Relaxed surfaces of ZrBeB (P63/mmc)

Miller indices refer to the conventional cell with roughly a = 3.4 Å, c = 7.0 Å. A slab's termination, or an adsorbate's site, needn't be the most stable one. Unless it was free, the lattice is the bulk crystal's, which may come from another functional.

A (10-12) slab (8 B, 8 Be and 8 Zr atoms), relaxed in RPBE:
24
Lattice="3.4319 0 0 0 9.1889 0 0 0 22.5549" pbc="T T F"
Be 0 7.871 7.593
B 1.716 3.485 7.801
Zr 0 5.231 7.889
Zr 1.716 0.746 7.964
Be 0 2.716 8.246
B 1.716 7.33 8.227
B 0 1.363 9.722
Be 1.716 5.997 9.727
Zr 1.716 3.401 10.195
Zr 0 7.993 10.166
Be 1.716 0.763 10.52
B 0 5.382 10.493
Be 0 4.157 12.035
B 1.716 8.727 12.062
Zr 0 1.519 12.36
Zr 1.716 6.115 12.389
B 1.716 3.557 12.833
Be 0 8.112 12.828
Be 1.716 2.204 14.309
B 0 6.779 14.328
Zr 0 4.174 14.591
Zr 1.716 8.878 14.666
B 0 1.434 14.754
Be 1.716 6.238 14.962

A (10-12) slab with O added as an adsorbate (16 B, 16 Be, 1 O and 16 Zr atoms), relaxed in RPBE with the first 24 atoms held:
49
Lattice="6.8637 0 0 0 9.1889 0 0 0 22.5549" pbc="T T F"
Be 0 7.871 6.343
Be 3.432 7.871 6.343
B 1.716 3.485 6.551
B 5.148 3.485 6.551
Zr 0 5.231 6.639
Zr 3.432 5.231 6.639
Zr 1.716 0.746 6.714
Zr 5.148 0.746 6.714
Be 0 2.716 6.996
Be 3.432 2.716 6.996
B 1.716 7.33 6.977
B 5.148 7.33 6.977
B 0 1.363 8.472
B 3.432 1.363 8.472
Be 1.716 5.997 8.477
Be 5.148 5.997 8.477
Zr 1.716 3.401 8.945
Zr 5.148 3.401 8.945
Zr 0 7.993 8.916
Zr 3.432 7.993 8.916
B 0 5.382 9.243
B 3.432 5.382 9.243
Be 1.716 0.763 9.27
Be 5.148 0.763 9.27
Be 0.002 4.147 10.798
Be 3.43 4.147 10.798
B 1.716 8.72 10.795
B 5.148 8.709 10.79
Zr 3.446 1.52 11.108
Zr 6.85 1.52 11.108
Zr 1.716 6.125 11.136
Zr 5.148 6.109 11.135
B 1.716 3.549 11.592
B 5.148 3.511 11.569
Be 3.436 8.102 11.56
Be 6.86 8.102 11.56
Be 1.716 2.121 13.002
Be 5.148 2.184 13.09
B 3.434 6.793 13.053
B 6.862 6.793 13.053
Zr 0.073 4.167 13.415
Zr 3.359 4.167 13.415
Zr 1.716 8.824 13.383
Zr 5.148 8.834 13.417
B 0.002 1.385 13.5
B 3.43 1.385 13.5
Be 5.148 6.213 13.702
Be 1.716 6.171 13.921
O 1.716 4.762 14.606
